Relaxed surfaces of Fe2NiO4 (P4122)

Miller indices refer to the conventional cell with roughly a = 5.9 Å, c = 8.3 Å. A slab's termination, or an adsorbate's site, needn't be the most stable one. Unless it was free, the lattice is the bulk crystal's, which may come from another functional.

A (001) slab with OH added as an adsorbate (Fe16HNi8O33, net moment 13 μB), relaxed in r2SCAN+U with the first 15 atoms held:
58
Lattice="8.3567 0 0 0 8.3567 0 0 0 22.4968" pbc="T T F"
Fe 3.628 5.729 6.671
O 2.948 7.45 6.831
O 5.155 1.234 6.916
O 3.358 3.2 6.852
O 5.356 4.995 6.918
O 1.081 5.358 6.885
O 7.421 7.229 6.866
O 1.168 0.932 7.023
Ni 3.151 1.121 6.965
Fe 5.287 3.075 7.049
O 7.084 3.236 6.996
Ni 7.4 5.224 6.973
Fe 0.961 7.352 7.028
Fe 6.298 0.013 7.842
Fe 2.025 4.093 7.919
Fe 1.037 1.115 8.921
O 3.238 5.269 8.906
O 5.207 7.243 8.934
O 3.042 1.036 9.007
O 5.254 3.229 9.022
Ni 7.302 3.157 9.042
O 7.265 5.216 9.009
O 1.071 7.421 9.014
Ni 3.144 7.359 8.955
O 7.364 1.065 9.068
O 0.977 3.07 9.08
Fe 5.302 5.273 9.067
Fe 4.151 2.109 10.046
Fe 8.341 6.311 10.096
Fe 7.204 1.092 11.037
O 5.163 5.229 11.04
O 3.254 7.188 10.958
O 5.24 1.027 11.096
O 7.327 3.084 11.137
Ni 1.012 3.195 11.12
O 3.072 3.228 11.109
O 1.119 5.23 11.102
Ni 5.262 7.313 11.081
O 0.963 1.126 11.229
Fe 3.126 5.251 11.152
O 7.29 7.438 11.192
Fe 2.273 8.236 12.083
Fe 6.251 4.213 12.265
O 7.217 0.936 13.093
Ni 5.141 1.081 13.13
Fe 3.192 3.172 13.08
O 2.918 5.079 13.077
Ni 0.973 5.301 13.129
O 7.391 5.481 13.11
O 5.427 7.487 13.059
O 3.027 1.188 13.217
O 5.089 3.081 13.224
Fe 7.229 7.33 13.21
O 0.896 7.607 13.23
O 1.122 3.136 13.268
Fe 0.664 1.344 13.368
O 7.206 7.379 14.996
H 6.35 7.015 15.261

A (001) slab with OH added as an adsorbate (Fe16HNi8O33, net moment 15 μB), relaxed in r2SCAN+U with the first 15 atoms held:
58
Lattice="8.3567 0 0 0 8.3567 0 0 0 22.4968" pbc="T T F"
Fe 3.628 5.729 6.671
O 2.948 7.45 6.831
O 5.155 1.234 6.916
O 3.358 3.2 6.852
O 5.356 4.995 6.918
O 1.081 5.358 6.885
O 7.421 7.229 6.866
O 1.168 0.932 7.023
Ni 3.151 1.121 6.965
Fe 5.287 3.075 7.049
O 7.084 3.236 6.996
Ni 7.4 5.224 6.973
Fe 0.961 7.352 7.028
Fe 6.298 0.013 7.842
Fe 2.025 4.093 7.919
Fe 1.033 1.11 8.921
O 3.238 5.275 8.909
O 3.04 1.033 9.002
O 5.248 3.227 9.021
Ni 7.303 3.152 9.029
O 7.262 5.218 9.006
O 5.209 7.247 8.954
O 1.072 7.417 9.015
Ni 3.142 7.362 8.968
O 7.365 1.055 9.067
O 0.98 3.065 9.07
Fe 5.301 5.268 9.073
Fe 4.148 2.101 10.045
Fe 8.336 6.309 10.094
O 5.165 5.24 11.045
O 3.25 7.208 10.99
O 5.243 1.015 11.091
Fe 7.212 1.091 11.052
O 7.335 3.083 11.082
Ni 1.018 3.189 11.102
O 3.074 3.231 11.1
O 1.122 5.232 11.098
Ni 5.264 7.319 11.081
O 0.965 1.121 11.227
Fe 3.129 5.258 11.156
O 7.297 7.432 11.212
Fe 2.234 8.237 12.117
Fe 6.26 4.164 12.248
Ni 5.141 1.108 13.117
O 7.178 1.122 13.065
Fe 3.187 3.165 13.073
O 2.917 5.083 13.077
Ni 0.965 5.214 13.124
O 7.389 5.344 13.129
O 5.438 7.498 13.107
O 3.062 1.167 13.201
O 5.069 3.081 13.225
O 1.154 3.137 13.272
Fe 7.225 7.268 13.285
O 0.829 7.665 13.296
Fe 0.59 1.383 13.392
O 7.18 7.492 15.106
H 6.326 7.211 15.455

A (001) slab with OH added as an adsorbate (Fe16HNi8O33, net moment 15 μB), relaxed in r2SCAN+U with the first 15 atoms held:
58
Lattice="8.3567 0 0 0 8.3567 0 0 0 22.4968" pbc="T T F"
Fe 3.628 5.729 6.671
O 2.948 7.45 6.831
O 5.155 1.234 6.916
O 3.358 3.2 6.852
O 5.356 4.995 6.918
O 1.081 5.358 6.885
O 7.421 7.229 6.866
O 1.168 0.932 7.023
Ni 3.151 1.121 6.965
Fe 5.287 3.075 7.049
O 7.084 3.236 6.996
Ni 7.4 5.224 6.973
Fe 0.961 7.352 7.028
Fe 6.298 0.013 7.842
Fe 2.025 4.093 7.919
Fe 1.033 1.109 8.922
O 3.238 5.276 8.907
O 3.039 1.033 9.002
O 5.249 3.227 9.021
Ni 7.303 3.152 9.027
O 7.263 5.219 9.006
O 5.208 7.247 8.953
O 1.071 7.417 9.015
Ni 3.142 7.361 8.968
O 7.366 1.054 9.067
O 0.98 3.064 9.069
Fe 5.301 5.269 9.073
Fe 4.148 2.102 10.044
Fe 8.337 6.308 10.095
O 5.165 5.241 11.044
O 3.248 7.208 10.989
O 5.243 1.016 11.089
Fe 7.212 1.096 11.052
O 7.337 3.084 11.077
Ni 1.02 3.188 11.1
O 3.075 3.231 11.099
O 1.125 5.232 11.096
Ni 5.261 7.321 11.083
O 0.964 1.119 11.226
Fe 3.131 5.258 11.158
O 7.297 7.431 11.219
Fe 2.233 8.236 12.119
Fe 6.261 4.162 12.246
Ni 5.144 1.11 13.115
O 7.176 1.134 13.062
Fe 3.188 3.163 13.073
O 2.918 5.083 13.078
Ni 0.968 5.207 13.122
O 7.396 5.336 13.12
O 5.437 7.502 13.106
O 3.061 1.166 13.201
O 5.069 3.082 13.224
O 1.156 3.136 13.27
Fe 7.227 7.263 13.268
O 0.823 7.666 13.296
Fe 0.586 1.384 13.391
O 7.166 7.469 15.084
H 6.27 7.274 15.383

A (001) slab with O added as an adsorbate (Fe16Ni8O33, net moment 14 μB), relaxed in r2SCAN+U with the first 15 atoms held:
57
Lattice="8.3567 0 0 0 8.3567 0 0 0 22.4968" pbc="T T F"
Fe 3.628 5.729 6.671
O 2.948 7.45 6.831
O 5.155 1.234 6.916
O 3.358 3.2 6.852
O 5.356 4.995 6.918
O 1.081 5.358 6.885
O 7.421 7.229 6.866
O 1.168 0.932 7.023
Ni 3.151 1.121 6.965
Fe 5.287 3.075 7.049
O 7.084 3.236 6.996
Ni 7.4 5.224 6.973
Fe 0.961 7.352 7.028
Fe 6.298 0.013 7.842
Fe 2.025 4.093 7.919
Fe 1.033 1.109 8.922
O 3.24 5.276 8.906
O 3.039 1.032 9.004
Ni 7.303 3.15 9.025
O 5.249 3.225 9.022
O 7.265 5.217 9.005
O 5.209 7.247 8.953
O 1.071 7.417 9.014
Ni 3.143 7.361 8.967
O 7.366 1.05 9.073
O 0.98 3.063 9.07
Fe 5.302 5.269 9.071
Fe 4.148 2.099 10.046
Fe 8.337 6.307 10.09
O 5.169 5.24 11.042
O 3.249 7.211 10.987
O 5.242 1.02 11.101
Fe 7.208 1.104 11.06
O 7.335 3.086 11.075
Ni 1.021 3.196 11.102
O 3.076 3.23 11.101
O 1.129 5.237 11.085
Fe 3.135 5.257 11.149
Ni 5.256 7.322 11.089
O 0.964 1.112 11.235
O 7.291 7.425 11.228
Fe 2.224 8.213 12.127
Fe 6.256 4.157 12.248
Ni 5.156 1.106 13.135
O 7.205 1.14 13.065
Fe 3.188 3.17 13.075
O 2.93 5.091 13.067
Ni 0.982 5.25 13.115
O 7.403 5.325 13.103
O 5.438 7.514 13.107
O 3.007 1.168 13.217
O 5.066 3.074 13.228
Fe 7.231 7.243 13.225
O 1.156 3.171 13.252
O 0.821 7.59 13.29
Fe 0.618 1.413 13.372
O 7.157 7.462 14.984

A (001) slab with O2H added as an adsorbate (Fe16HNi8O34, net moment 13 μB), relaxed in r2SCAN+U with the first 15 atoms held:
59
Lattice="8.3567 0 0 0 8.3567 0 0 0 22.4968" pbc="T T F"
Fe 3.628 5.729 6.671
O 2.948 7.45 6.831
O 5.155 1.234 6.916
O 3.358 3.2 6.852
O 5.356 4.995 6.918
O 1.081 5.358 6.885
O 7.421 7.229 6.866
O 1.168 0.932 7.023
Ni 3.151 1.121 6.965
Fe 5.287 3.075 7.049
O 7.084 3.236 6.996
Ni 7.4 5.224 6.973
Fe 0.961 7.352 7.028
Fe 6.298 0.013 7.842
Fe 2.025 4.093 7.919
Fe 1.035 1.116 8.919
O 3.236 5.271 8.908
O 5.205 7.243 8.933
O 3.04 1.039 9.006
O 5.25 3.228 9.023
Ni 7.299 3.152 9.045
O 7.261 5.208 9.004
O 1.075 7.425 9.01
Ni 3.144 7.363 8.957
O 7.364 1.064 9.073
O 0.976 3.07 9.081
Fe 5.301 5.271 9.071
Fe 4.149 2.108 10.052
Fe 8.339 6.31 10.082
O 5.167 5.232 11.044
O 3.254 7.198 10.963
O 5.245 1.033 11.104
Fe 7.209 1.076 11.051
O 7.326 3.078 11.142
Ni 1.009 3.199 11.121
O 3.069 3.231 11.109
O 1.109 5.234 11.106
Fe 3.121 5.255 11.15
Ni 5.265 7.322 11.075
O 0.955 1.122 11.248
O 7.289 7.427 11.167
Fe 2.253 8.211 12.106
Fe 6.253 4.209 12.269
O 7.212 0.941 13.125
Ni 5.132 1.091 13.138
Fe 3.186 3.181 13.083
O 2.915 5.088 13.07
Ni 0.966 5.312 13.133
O 5.427 7.498 13.062
O 3.006 1.185 13.215
O 5.083 3.085 13.234
O 7.368 5.448 13.205
Fe 7.197 7.327 13.227
O 0.872 7.58 13.245
O 1.121 3.154 13.273
Fe 0.663 1.365 13.362
O 7.218 7.371 15.048
H 6.679 5.614 15.36
O 6.334 6.476 15.652

A (001) slab with O2H added as an adsorbate (Fe16HNi8O34, net moment 15 μB), relaxed in r2SCAN+U with the first 15 atoms held:
59
Lattice="8.3567 0 0 0 8.3567 0 0 0 22.4968" pbc="T T F"
Fe 3.628 5.729 6.671
O 2.948 7.45 6.831
O 5.155 1.234 6.916
O 3.358 3.2 6.852
O 5.356 4.995 6.918
O 1.081 5.358 6.885
O 7.421 7.229 6.866
O 1.168 0.932 7.023
Ni 3.151 1.121 6.965
Fe 5.287 3.075 7.049
O 7.084 3.236 6.996
Ni 7.4 5.224 6.973
Fe 0.961 7.352 7.028
Fe 6.298 0.013 7.842
Fe 2.025 4.093 7.919
Fe 1.039 1.112 8.92
O 3.235 5.272 8.913
O 5.206 7.246 8.938
O 3.043 1.041 9.002
Ni 7.299 3.143 9.038
O 5.249 3.228 9.023
O 7.263 5.206 9.001
O 1.076 7.427 9.006
Ni 3.144 7.369 8.959
O 7.367 1.053 9.084
O 0.978 3.063 9.077
Fe 5.306 5.276 9.071
Fe 4.151 2.104 10.054
Fe 8.337 6.317 10.071
O 5.174 5.232 11.044
O 3.236 7.211 10.96
O 5.255 1.05 11.12
Fe 7.225 1.063 11.07
O 7.331 3.065 11.118
Ni 1.013 3.205 11.106
O 3.072 3.231 11.11
O 1.097 5.232 11.093
Fe 3.118 5.265 11.123
Ni 5.243 7.331 11.102
O 7.273 7.404 11.172
O 0.958 1.108 11.281
Fe 6.227 4.139 12.236
Fe 2.277 8.152 12.208
O 2.954 5.124 13.045
Fe 3.176 3.215 13.084
Ni 0.992 5.334 13.12
O 5.312 7.555 13.101
O 7.273 1.014 13.185
Ni 5.144 1.113 13.157
O 5.064 3.079 13.249
O 1.122 3.263 13.245
Fe 7.174 7.324 13.242
O 0.904 7.438 13.24
O 2.872 1.233 13.299
Fe 0.714 1.471 13.318
O 7.331 5.298 13.294
H 7.113 5.301 14.501
O 7.17 7.039 15.321
O 7.004 5.766 15.607

A (001) slab with O2H added as an adsorbate (Fe16HNi8O34, net moment 15 μB), relaxed in r2SCAN+U with the first 15 atoms held:
59
Lattice="8.3567 0 0 0 8.3567 0 0 0 22.4968" pbc="T T F"
Fe 3.628 5.729 6.671
O 2.948 7.45 6.831
O 5.155 1.234 6.916
O 3.358 3.2 6.852
O 5.356 4.995 6.918
O 1.081 5.358 6.885
O 7.421 7.229 6.866
O 1.168 0.932 7.023
Ni 3.151 1.121 6.965
Fe 5.287 3.075 7.049
O 7.084 3.236 6.996
Ni 7.4 5.224 6.973
Fe 0.961 7.352 7.028
Fe 6.298 0.013 7.842
Fe 2.025 4.093 7.919
Fe 1.039 1.111 8.922
O 3.235 5.272 8.911
O 5.205 7.246 8.936
O 3.042 1.041 9.003
Ni 7.299 3.144 9.038
O 5.249 3.227 9.023
O 7.263 5.205 9
O 1.076 7.426 9.005
Ni 3.143 7.368 8.959
O 7.367 1.055 9.082
O 0.978 3.063 9.077
Fe 5.305 5.274 9.073
Fe 4.149 2.105 10.053
Fe 8.34 6.312 10.068
O 5.172 5.233 11.045
O 3.236 7.209 10.96
O 5.252 1.048 11.115
Fe 7.219 1.073 11.068
O 7.331 3.068 11.12
Ni 1.015 3.204 11.108
O 3.073 3.234 11.11
O 1.1 5.234 11.095
Fe 3.12 5.263 11.13
Ni 5.24 7.331 11.093
O 7.274 7.408 11.161
O 0.957 1.108 11.282
Fe 6.237 4.151 12.249
Fe 2.287 8.149 12.214
Fe 3.178 3.211 13.085
O 2.944 5.122 13.052
Ni 0.981 5.325 13.122
O 5.311 7.544 13.099
O 7.257 1.002 13.174
Ni 5.136 1.11 13.153
Fe 7.17 7.298 13.206
O 2.913 1.225 13.284
Fe 0.695 1.452 13.31
O 5.066 3.083 13.251
O 1.13 3.241 13.252
O 7.337 5.313 13.275
O 0.899 7.464 13.259
H 7.007 5.348 14.702
O 7.117 7.071 15.338
O 6.864 5.813 15.643

A (001) slab with O2H added as an adsorbate (Fe16HNi8O34, net moment 13 μB), relaxed in r2SCAN+U with the first 15 atoms held:
59
Lattice="8.3567 0 0 0 8.3567 0 0 0 22.4968" pbc="T T F"
Fe 3.628 5.729 6.671
O 2.948 7.45 6.831
O 5.155 1.234 6.916
O 3.358 3.2 6.852
O 5.356 4.995 6.918
O 1.081 5.358 6.885
O 7.421 7.229 6.866
O 1.168 0.932 7.023
Ni 3.151 1.121 6.965
Fe 5.287 3.075 7.049
O 7.084 3.236 6.996
Ni 7.4 5.224 6.973
Fe 0.961 7.352 7.028
Fe 6.298 0.013 7.842
Fe 2.025 4.093 7.919
Fe 1.04 1.119 8.927
O 3.238 5.268 8.917
O 5.21 7.242 8.946
O 3.056 1.034 9
O 5.254 3.234 9.024
Ni 7.302 3.161 9.038
O 7.259 5.214 9.008
O 1.073 7.406 9.011
Ni 3.147 7.356 8.961
O 7.354 1.069 9.057
O 0.973 3.081 9.078
Fe 5.297 5.271 9.077
Fe 4.16 2.106 10.045
Fe 8.35 6.29 10.09
Fe 7.243 1.116 11.028
O 3.255 7.197 10.979
O 5.258 1.023 11.094
O 0.965 1.121 11.071
O 7.321 3.104 11.137
Ni 1.006 3.171 11.131
O 3.071 3.216 11.113
O 1.115 5.209 11.114
O 5.161 5.238 11.062
Ni 5.267 7.32 11.088
Fe 3.12 5.252 11.172
O 7.288 7.418 11.194
Fe 2.206 8.318 11.978
Fe 6.262 4.23 12.29
O 7.258 0.975 13.041
Ni 5.15 1.099 13.103
Fe 3.177 3.144 13.079
O 2.896 5.044 13.093
Ni 0.962 5.285 13.133
O 5.514 7.516 13.11
O 0.889 7.571 13.136
O 3.011 1.155 13.21
O 5.084 3.076 13.235
O 7.392 5.485 13.178
Fe 7.285 7.389 13.167
O 1.112 3.051 13.32
Fe 0.676 1.278 13.649
O 7.462 7.487 15.02
O 8.252 0.311 15.404
H 7.573 0.83 15.859

A (001) slab with O2H added as an adsorbate (Fe16HNi8O34, net moment 15 μB), relaxed in r2SCAN+U with the first 15 atoms held:
59
Lattice="8.3567 0 0 0 8.3567 0 0 0 22.4968" pbc="T T F"
Fe 3.628 5.729 6.671
O 2.948 7.45 6.831
O 5.155 1.234 6.916
O 3.358 3.2 6.852
O 5.356 4.995 6.918
O 1.081 5.358 6.885
O 7.421 7.229 6.866
O 1.168 0.932 7.023
Ni 3.151 1.121 6.965
Fe 5.287 3.075 7.049
O 7.084 3.236 6.996
Ni 7.4 5.224 6.973
Fe 0.961 7.352 7.028
Fe 6.298 0.013 7.842
Fe 2.025 4.093 7.919
Fe 1.034 1.113 8.933
O 3.242 5.274 8.908
O 3.051 1.027 8.989
O 7.356 1.065 9.04
O 5.248 3.229 9.019
Ni 7.304 3.15 9.028
O 7.252 5.207 8.998
O 5.216 7.246 9.036
O 1.075 7.395 9.008
Ni 3.136 7.354 8.969
O 0.977 3.078 9.069
Fe 5.288 5.24 9.088
Fe 4.139 2.11 10.034
Fe 8.333 6.29 10.079
O 5.261 1.023 11.035
Fe 7.255 1.095 11.041
O 3.301 7.212 10.992
Ni 5.267 7.341 11.038
O 0.969 1.095 11.057
O 7.328 3.093 11.092
Ni 1.008 3.158 11.118
O 3.064 3.227 11.104
O 1.108 5.222 11.12
O 5.163 5.234 11.061
O 7.215 7.412 11.122
Fe 3.12 5.258 11.204
Fe 2.21 8.314 12.039
Fe 6.258 4.163 12.274
O 5.329 7.475 12.889
O 7.177 1.057 13.017
Ni 5.131 1.08 13.055
Fe 3.166 3.118 13.078
O 2.882 5.03 13.107
Ni 0.946 5.177 13.139
O 3.075 1.156 13.183
O 5.067 3.061 13.22
O 7.37 5.343 13.223
O 0.868 7.645 13.186
O 1.115 3.031 13.299
Fe 7.223 7.253 13.293
Fe 0.537 1.292 13.658
O 7.32 7.741 15.22
O 8.232 0.498 15.473
H 7.671 1.066 16.019

A (001) slab with O2H added as an adsorbate (Fe16HNi8O34, net moment 15 μB), relaxed in r2SCAN+U with the first 15 atoms held:
59
Lattice="8.3567 0 0 0 8.3567 0 0 0 22.4968" pbc="T T F"
Fe 3.628 5.729 6.671
O 2.948 7.45 6.831
O 5.155 1.234 6.916
O 3.358 3.2 6.852
O 5.356 4.995 6.918
O 1.081 5.358 6.885
O 7.421 7.229 6.866
O 1.168 0.932 7.023
Ni 3.151 1.121 6.965
Fe 5.287 3.075 7.049
O 7.084 3.236 6.996
Ni 7.4 5.224 6.973
Fe 0.961 7.352 7.028
Fe 6.298 0.013 7.842
Fe 2.025 4.093 7.919
Fe 1.046 1.106 8.927
O 3.229 5.27 8.941
O 3.062 1.031 8.992
O 5.255 3.242 9.024
Ni 7.305 3.154 9.027
O 7.257 5.215 9.015
O 5.201 7.243 8.958
O 1.071 7.392 9.006
Ni 3.136 7.356 8.982
O 7.36 1.062 9.051
O 0.977 3.075 9.064
Fe 5.295 5.276 9.086
Fe 4.16 2.108 10.031
Fe 8.348 6.293 10.101
O 0.99 1.105 11.045
Fe 7.281 1.056 11.027
O 3.194 7.215 11.024
O 5.284 1.035 11.053
Ni 1.022 3.136 11.095
O 7.348 3.082 11.095
O 3.072 3.218 11.11
O 5.152 5.242 11.084
Ni 5.245 7.335 11.093
O 1.094 5.187 11.153
Fe 3.105 5.27 11.189
O 7.301 7.406 11.201
Fe 2.216 0.024 12.081
Fe 6.279 4.16 12.236
O 7.083 1.115 13.037
Ni 5.197 1.107 13.065
Fe 3.184 3.112 13.071
O 2.872 4.996 13.121
O 5.329 7.629 13.077
O 3.302 1.152 13.154
O 5.103 3.012 13.205
Ni 0.932 5.029 13.155
O 7.372 5.328 13.241
Fe 7.213 7.245 13.324
O 0.858 7.863 13.311
O 1.16 2.947 13.362
Fe 0.393 1.316 13.814
O 7.278 7.732 15.275
O 8.123 0.528 15.602
H 7.521 1.029 16.167

A (001) slab with O2H added as an adsorbate (Fe16HNi8O34, net moment 15 μB), relaxed in r2SCAN+U with the first 15 atoms held:
59
Lattice="8.3567 0 0 0 8.3567 0 0 0 22.4968" pbc="T T F"
Fe 3.628 5.729 6.671
O 2.948 7.45 6.831
O 5.155 1.234 6.916
O 3.358 3.2 6.852
O 5.356 4.995 6.918
O 1.081 5.358 6.885
O 7.421 7.229 6.866
O 1.168 0.932 7.023
Ni 3.151 1.121 6.965
Fe 5.287 3.075 7.049
O 7.084 3.236 6.996
Ni 7.4 5.224 6.973
Fe 0.961 7.352 7.028
Fe 6.298 0.013 7.842
Fe 2.025 4.093 7.919
Fe 1.038 1.117 8.927
O 3.236 5.27 8.923
O 3.055 1.034 8.999
O 5.25 3.23 9.026
Ni 7.3 3.156 9.036
O 7.256 5.21 9.003
O 5.206 7.243 8.954
O 1.081 7.408 9.006
Ni 3.146 7.359 8.968
O 7.355 1.072 9.053
O 0.975 3.078 9.075
Fe 5.297 5.267 9.076
Fe 4.16 2.097 10.048
Fe 8.345 6.297 10.076
Fe 7.246 1.085 11.034
O 3.247 7.203 10.997
O 5.255 1.009 11.101
O 0.967 1.112 11.091
O 7.321 3.096 11.12
Ni 1.005 3.171 11.121
O 3.07 3.217 11.106
O 1.107 5.214 11.115
O 5.163 5.238 11.063
Ni 5.27 7.315 11.083
O 7.295 7.426 11.142
Fe 3.114 5.255 11.163
Fe 2.182 8.297 12.02
Fe 6.254 4.193 12.273
O 7.242 1.019 13.037
Ni 5.145 1.089 13.108
Fe 3.174 3.142 13.069
O 2.902 5.045 13.087
Ni 0.961 5.249 13.13
O 5.486 7.485 13.126
O 3.013 1.154 13.211
O 5.077 3.062 13.229
O 7.368 5.433 13.201
O 0.858 7.568 13.202
O 1.117 3.088 13.304
Fe 7.269 7.324 13.266
Fe 0.631 1.328 13.64
O 7.42 7.772 15.214
O 0 0.506 15.455
H 7.816 1.079 16.017

A (001) slab with OH added as an adsorbate (Fe16HNi8O33, net moment 15 μB), relaxed in r2SCAN+U with the first 15 atoms held:
58
Lattice="8.3567 0 0 0 8.3567 0 0 0 22.4968" pbc="T T F"
Fe 3.628 5.729 6.671
O 2.948 7.45 6.831
O 5.155 1.234 6.916
O 3.358 3.2 6.852
O 5.356 4.995 6.918
O 1.081 5.358 6.885
O 7.421 7.229 6.866
O 1.168 0.932 7.023
Ni 3.151 1.121 6.965
Fe 5.287 3.075 7.049
O 7.084 3.236 6.996
Ni 7.4 5.224 6.973
Fe 0.961 7.352 7.028
Fe 6.298 0.013 7.842
Fe 2.025 4.093 7.919
Fe 1.038 1.107 8.934
O 3.226 5.271 8.933
O 5.201 7.241 8.939
O 3.043 1.036 8.999
Ni 7.302 3.149 9.025
O 5.251 3.235 9.02
O 7.271 5.207 9.006
O 1.081 7.404 9.008
Ni 3.144 7.364 8.967
O 7.364 1.064 9.061
O 0.977 3.072 9.07
Fe 5.307 5.275 9.079
Fe 4.151 2.106 10.043
Fe 0.009 6.284 10.079
Fe 7.21 1.109 11.043
O 3.226 7.204 10.986
O 5.249 1.028 11.083
O 7.33 3.086 11.092
Ni 1.025 3.176 11.098
O 3.084 3.241 11.097
O 5.171 5.242 11.061
Fe 3.126 5.259 11.145
Ni 5.24 7.327 11.099
O 7.289 7.418 11.109
O 0.96 1.101 11.19
O 1.096 5.233 11.214
Fe 2.251 8.24 12.148
Fe 6.273 4.167 12.257
Ni 5.137 1.097 13.124
O 7.172 1.065 13.099
Fe 3.196 3.165 13.081
O 2.872 5.082 13.072
Fe 7.24 7.25 13.081
O 5.404 7.517 13.125
O 3.057 1.203 13.197
O 1.144 3.118 13.166
O 5.081 3.104 13.223
Ni 0.99 5.174 13.204
O 7.455 5.346 13.167
O 0.831 7.762 13.325
Fe 0.597 1.39 13.384
O 1.033 5.219 15.004
H 0.13 5.004 15.27

A (001) slab with O added as an adsorbate (Fe16Ni8O33, net moment 14 μB), relaxed in r2SCAN+U with the first 15 atoms held:
57
Lattice="8.3567 0 0 0 8.3567 0 0 0 22.4968" pbc="T T F"
Fe 3.628 5.729 6.671
O 2.948 7.45 6.831
O 5.155 1.234 6.916
O 3.358 3.2 6.852
O 5.356 4.995 6.918
O 1.081 5.358 6.885
O 7.421 7.229 6.866
O 1.168 0.932 7.023
Ni 3.151 1.121 6.965
Fe 5.287 3.075 7.049
O 7.084 3.236 6.996
Ni 7.4 5.224 6.973
Fe 0.961 7.352 7.028
Fe 6.298 0.013 7.842
Fe 2.025 4.093 7.919
Fe 1.041 1.116 8.935
O 3.226 5.276 8.934
O 5.195 7.242 8.937
O 3.054 1.044 8.998
Ni 7.3 3.149 9.035
O 5.254 3.231 9.025
O 7.266 5.2 9.007
O 1.083 7.4 9.003
Ni 3.139 7.371 8.972
O 7.352 1.073 9.058
O 0.97 3.084 9.072
Fe 5.3 5.268 9.07
Fe 4.164 2.098 10.055
Fe 0.018 6.274 10.066
Fe 7.241 1.108 11.039
O 3.213 7.233 11.009
O 5.267 1.008 11.095
O 0.947 1.101 11.094
O 7.325 3.085 11.145
Ni 1.03 3.175 11.111
O 3.097 3.245 11.095
O 5.169 5.247 11.053
Fe 3.122 5.281 11.149
Ni 5.243 7.322 11.058
O 7.284 7.415 11.068
O 1.103 5.235 11.21
Fe 2.16 8.316 12.101
Fe 6.259 4.203 12.269
O 7.156 0.852 13.141
Ni 5.13 1.062 13.115
Fe 3.194 3.157 13.072
O 2.915 5.109 13.078
O 7.445 5.455 13.15
Fe 7.28 7.302 13.057
O 5.504 7.396 13.107
O 3.109 1.162 13.19
O 5.104 3.083 13.214
O 1.193 3.169 13.161
Ni 1.022 5.238 13.196
O 0.794 7.594 13.248
Fe 0.624 1.435 13.525
O 1.058 5.221 14.961

A (001) slab with O added as an adsorbate (Fe16Ni8O33, net moment 16 μB), relaxed in r2SCAN+U with the first 15 atoms held:
57
Lattice="8.3567 0 0 0 8.3567 0 0 0 22.4968" pbc="T T F"
Fe 3.628 5.729 6.671
O 2.948 7.45 6.831
O 5.155 1.234 6.916
O 3.358 3.2 6.852
O 5.356 4.995 6.918
O 1.081 5.358 6.885
O 7.421 7.229 6.866
O 1.168 0.932 7.023
Ni 3.151 1.121 6.965
Fe 5.287 3.075 7.049
O 7.084 3.236 6.996
Ni 7.4 5.224 6.973
Fe 0.961 7.352 7.028
Fe 6.298 0.013 7.842
Fe 2.025 4.093 7.919
Fe 1.037 1.105 8.935
O 3.225 5.272 8.938
O 5.201 7.242 8.942
O 3.044 1.035 8.998
Ni 7.303 3.148 9.022
O 5.252 3.237 9.02
O 7.27 5.208 9.008
O 1.08 7.4 9.009
Ni 3.144 7.364 8.972
O 7.363 1.063 9.059
O 0.977 3.071 9.065
Fe 5.307 5.276 9.08
Fe 4.157 2.103 10.039
Fe 0.009 6.281 10.083
Fe 7.216 1.108 11.043
O 3.22 7.207 10.998
O 5.253 1.026 11.081
O 7.332 3.085 11.086
Ni 1.028 3.167 11.091
O 3.089 3.24 11.09
O 5.167 5.245 11.063
Fe 3.124 5.263 11.142
Ni 5.241 7.328 11.106
O 7.296 7.42 11.115
O 0.962 1.1 11.164
O 1.1 5.221 11.21
Fe 2.234 8.266 12.136
Fe 6.276 4.166 12.251
Ni 5.143 1.095 13.124
O 7.165 1.083 13.096
Fe 3.207 3.148 13.066
O 2.865 5.071 13.083
O 7.465 5.343 13.138
Fe 7.252 7.244 13.091
O 5.418 7.515 13.129
O 3.076 1.198 13.19
O 1.152 3.111 13.157
O 5.085 3.105 13.216
Ni 0.997 5.15 13.202
O 0.827 7.803 13.344
Fe 0.575 1.402 13.433
O 1.005 5.248 14.931

A (001) slab with O2H added as an adsorbate (Fe16HNi8O34, net moment 16.8 μB), relaxed in r2SCAN+U with the first 15 atoms held:
59
Lattice="8.3567 0 0 0 8.3567 0 0 0 22.4968" pbc="T T F"
Fe 3.628 5.729 6.671
O 2.948 7.45 6.831
O 5.155 1.234 6.916
O 3.358 3.2 6.852
O 5.356 4.995 6.918
O 1.081 5.358 6.885
O 7.421 7.229 6.866
O 1.168 0.932 7.023
Ni 3.151 1.121 6.965
Fe 5.287 3.075 7.049
O 7.084 3.236 6.996
Ni 7.4 5.224 6.973
Fe 0.961 7.352 7.028
Fe 6.298 0.013 7.842
Fe 2.025 4.093 7.919
Fe 1.038 1.114 8.921
O 3.233 5.273 8.911
O 5.201 7.246 8.937
O 3.039 1.039 9.002
O 5.25 3.229 9.023
Ni 7.302 3.151 9.036
O 7.266 5.204 9
O 1.08 7.421 9.006
Ni 3.142 7.365 8.963
O 7.367 1.066 9.07
O 0.98 3.07 9.086
Fe 5.302 5.273 9.08
Fe 4.146 2.106 10.048
Fe 0.01 6.283 10.067
Fe 7.204 1.11 11.046
O 5.17 5.24 11.047
O 3.231 7.209 10.977
O 5.246 1.032 11.097
O 7.33 3.082 11.12
Ni 1.016 3.209 11.125
O 3.073 3.231 11.106
Ni 5.237 7.326 11.089
O 7.283 7.424 11.102
O 1.108 5.25 11.158
Fe 3.113 5.259 11.153
O 0.956 1.106 11.269
Fe 2.265 8.181 12.189
Fe 6.249 4.18 12.276
O 7.203 1.008 13.138
Ni 5.137 1.093 13.133
Fe 3.197 3.178 13.079
O 2.973 5.09 13.065
Fe 7.213 7.241 13.063
O 5.372 7.523 13.124
O 3.014 1.189 13.24
O 5.081 3.072 13.249
O 7.371 5.363 13.188
Fe 0.637 1.404 13.322
O 1.149 3.17 13.25
Ni 1.005 5.252 13.292
O 0.851 7.628 13.341
O 1.109 5.41 15.253
O 1.917 4.466 15.8
H 1.996 4.757 16.725
